Relaxed structures: Immm Sr2PdO3(001) on F-43m BN(110)

2 cells of Sr2PdO3(001) on 3 of BN(110), with [100] along [001]; the film is strained by +2.6% and −4.1% in the plane and +1.0% along its normal. The learned potential PET-MAD placed the film on the substrate, for up to three pairs of terminations. DFT then relaxed up to 6 Å on each side of the interface, with the rest of the substrate held and the rest of the film rigid, and the same atoms of each slab alone.

The interface (33 B, 33 N, 24 O, 8 Pd and 16 Sr atoms), relaxed in r2SCAN+rVV10:
114
Lattice="0 3.6106 0 -7.6592 0 0 0 0 51.84" pbc="T T F"
N -6.383 2.765 6.527
N -3.83 2.765 6.527
N -1.277 2.765 6.527
B -5.107 3.421 6.746
B -2.554 3.421 6.746
B -0.001 3.421 6.746
N -5.106 0.923 7.768
N -2.553 0.923 7.768
N 0 0.923 7.768
B -6.383 1.801 7.75
B -3.83 1.801 7.75
B -1.277 1.801 7.75
N -6.383 2.706 9.075
N -3.83 2.706 9.075
N -1.277 2.706 9.075
B -5.106 3.607 9.091
B -2.553 3.607 9.091
B 0 3.607 9.091
N -5.106 0.903 10.343
N -2.553 0.903 10.343
N 0 0.903 10.343
B -6.383 1.805 10.343
B -3.83 1.805 10.343
B -1.276 1.805 10.343
B -5.106 0 11.62
B -2.553 0 11.62
B 0 0 11.62
N -6.383 2.708 11.62
N -3.83 2.708 11.62
N -1.276 2.708 11.62
N -5.106 0.903 12.896
N -2.553 0.903 12.896
N 0 0.903 12.896
B -6.383 1.805 12.896
B -3.83 1.805 12.896
B -1.276 1.805 12.896
B -5.106 0 14.173
B -2.553 0 14.173
B 0 0 14.173
N -6.383 2.708 14.173
N -3.83 2.708 14.173
N -1.276 2.708 14.173
N -5.106 0.903 15.449
N -2.553 0.903 15.449
N 0 0.903 15.449
B -6.383 1.805 15.449
B -3.83 1.805 15.449
B -1.276 1.805 15.449
N -6.379 2.705 16.712
N -3.829 2.705 16.729
N -1.28 2.705 16.713
B -5.103 3.607 16.721
B -2.556 3.608 16.724
B 0 3.603 16.699
N -5.108 0.921 18.045
N -2.552 0.923 18.05
N 0.001 0.921 18.004
B -6.382 1.798 18.035
B -1.276 1.799 18.036
B -3.83 1.804 18.062
B -7.656 3.435 19.011
B -5.126 3.455 19.128
B -2.536 3.459 19.144
N -6.401 2.75 19.245
N -1.256 2.754 19.246
N -3.832 2.77 19.293
O -5.764 0.424 21.63
O -1.984 0.423 21.613
Sr -0.042 2.336 21.738
Sr -3.875 2.075 21.832
O -0.045 0.871 23.619
Pd -5.786 0.394 23.696
Pd -1.963 0.393 23.69
O -3.874 3.523 23.766
Sr -3.875 2.028 25.643
Sr -0.044 2.265 25.62
O -5.817 0.369 25.776
O -1.931 0.369 25.77
O -3.876 2.189 28.092
O -0.046 2.189 28.092
Sr -5.788 0.328 28.259
Sr -1.959 0.328 28.259
O -5.793 1.954 30.172
O -1.964 1.954 30.172
Pd -3.877 2.237 30.159
Pd -0.047 2.237 30.159
Sr -5.79 0.325 32.063
Sr -1.961 0.325 32.063
O -3.876 2.189 32.23
O -0.046 2.189 32.23
O -5.79 0.384 34.543
O -1.961 0.384 34.543
Sr -3.873 2.133 34.71
Sr -0.044 2.133 34.71
O -3.878 0.149 36.623
O -0.049 0.149 36.623
Pd -5.792 0.432 36.611
Pd -1.962 0.432 36.611
Sr -3.876 2.13 38.514
Sr -0.046 2.13 38.514
O -5.791 0.384 38.682
O -1.961 0.384 38.682
O -3.873 2.189 40.983
O -0.043 2.189 40.983
Sr -5.792 0.323 41.152
Sr -1.962 0.323 41.152
O -5.789 1.931 43.09
O -1.96 1.931 43.09
Pd -3.874 2.232 43.051
Pd -0.044 2.232 43.051
Sr -5.789 0.334 44.962
Sr -1.959 0.334 44.962
O -3.874 2.209 45.106
O -0.045 2.209 45.106

The strained slab of Immm Sr2PdO3(001) alone (24 O, 8 Pd and 16 Sr atoms), relaxed in r2SCAN+rVV10:
48
Lattice="0 3.6106 0 -7.6592 0 0 0 0 38.4" pbc="T T F"
O -5.79 0.434 7.454
O -1.957 0.435 7.454
Sr -3.874 2.108 7.576
Sr -0.045 2.366 7.571
Pd -5.789 0.438 9.517
Pd -1.958 0.437 9.517
O -0.044 0.967 9.486
O -3.874 3.52 9.485
Sr -3.873 2.127 11.463
Sr -0.043 2.359 11.461
O -5.788 0.441 11.602
O -1.958 0.44 11.602
O -3.873 2.269 13.922
O -0.044 2.269 13.922
Sr -5.786 0.408 14.089
Sr -1.956 0.408 14.089
O -5.791 2.034 16.002
O -1.961 2.034 16.002
Pd -3.875 2.317 15.99
Pd -0.045 2.317 15.99
Sr -5.788 0.405 17.893
Sr -1.959 0.405 17.893
O -3.874 2.27 18.061
O -0.044 2.27 18.061
O -5.788 0.464 20.374
O -1.959 0.464 20.374
Sr -3.871 2.214 20.54
Sr -0.042 2.214 20.54
Pd -5.79 0.512 22.441
Pd -1.96 0.512 22.441
O -3.876 0.229 22.454
O -0.047 0.229 22.454
Sr -3.874 2.211 24.345
Sr -0.044 2.211 24.345
O -5.789 0.464 24.512
O -1.959 0.464 24.512
O -3.871 2.269 26.813
O -0.041 2.269 26.813
Sr -5.789 0.404 26.983
Sr -1.96 0.404 26.983
O -5.787 2.011 28.92
O -1.958 2.011 28.92
Pd -3.872 2.312 28.881
Pd -0.042 2.312 28.881
Sr -5.787 0.414 30.793
Sr -1.957 0.414 30.793
O -3.872 2.289 30.937
O -0.043 2.289 30.937
